Relaxed structures: C2/m SrBi2O4(100) on Fm-3m ZrO2(110)

2 cells of SrBi2O4(100) on 3 of ZrO2(110), with [001] along [1-1-2]; the film is strained by +3.1% and +1.4% in the plane and −1.5% along its normal. The learned potential PET-MAD placed the film on the substrate, for up to three pairs of terminations. DFT then relaxed up to 6 Å on each side of the interface, with the rest of the substrate held and the rest of the film rigid, and the same atoms of each slab alone.

The strained slab of C2/m SrBi2O4(100) alone (16 Bi, 32 O and 8 Sr atoms), relaxed in r2SCAN+rVV10:
56
Lattice="3.5926 5.0807 0 -7.1852 5.0807 0 0 0 30.24" pbc="T T F"
Bi -1.826 1.854 7.149
Bi -5.418 4.395 7.149
O 3.215 5.17 7.447
O -0.378 7.711 7.448
Bi 1.97 3.412 7.524
O 0.552 5.216 7.497
Bi -1.622 5.952 7.524
O -3.04 7.758 7.498
O -1.401 2.454 9.03
O -4.994 4.995 9.029
O 1.955 3.391 9.528
O -1.637 5.931 9.528
Sr -0.236 0.296 10.191
Sr -3.829 2.836 10.191
Sr -0.299 4.013 10.623
Sr -3.891 6.554 10.623
O 1.093 5.99 11.281
O -2.499 8.53 11.281
O 0.873 1.852 11.783
O -2.72 4.393 11.783
Bi 1.105 6.017 13.288
Bi -2.488 8.558 13.288
O -0.137 4.242 13.415
O 2.522 4.199 13.383
O -1.071 6.739 13.383
O -3.729 6.782 13.415
Bi 1.298 2.454 13.685
Bi -2.295 4.994 13.685
Bi 3.137 5.07 16.551
Bi -0.456 7.61 16.551
O 0.976 5.822 16.821
O -2.616 8.362 16.821
O 1.912 3.325 16.85
Bi -0.262 4.046 16.947
O -1.681 5.865 16.85
Bi -3.855 6.586 16.947
O -0.03 0.59 18.451
O -3.623 3.13 18.451
O -0.247 4.075 18.961
O -3.84 6.615 18.961
Sr 1.145 6.046 19.625
Sr -2.448 8.586 19.625
Sr 1.081 2.145 20.043
Sr -2.512 4.685 20.043
O 2.481 4.125 20.721
O -1.111 6.666 20.721
O -1.341 2.528 21.187
O -4.934 5.069 21.187
Bi 2.463 4.1 22.732
Bi -1.13 6.641 22.732
O 1.223 2.338 22.808
O 0.291 4.83 22.758
O -2.369 4.878 22.808
O -3.302 7.371 22.758
Bi -0.933 3.108 23.081
Bi -4.526 5.648 23.081
